Relaxed surfaces of La2Mn2Ge2N (C2/m)

Miller indices refer to the conventional cell with roughly a = 11.2 Å, b = 4.1 Å, c = 7.2 Å, beta = 129.0°. A slab's termination, or an adsorbate's site, needn't be the most stable one. Unless it was free, the lattice is the bulk crystal's, which may come from another functional.

A (001) slab (4 Ge, 4 La, 4 Mn and 2 N atoms, net moment 0.5 μB), relaxed in r2SCAN:
14
Lattice="4.1125 0 0 -2.0562 5.6878 0 0 0 25.0996" pbc="T T F"
Ge 0 1.193 7.832
La 2.056 3.7 7.962
Mn 2.056 0.511 9.157
N 0 4.31 9.554
Mn 0 2.436 10.098
La 2.056 4.939 11.258
Ge 2.056 1.736 11.479
Ge 2.056 0.025 13.621
La 0 2.51 13.841
Mn 2.056 5.012 15.002
N 2.056 3.139 15.546
Mn 2.056 1.25 15.942
La 0 3.748 17.138
Ge 0 0.568 17.268
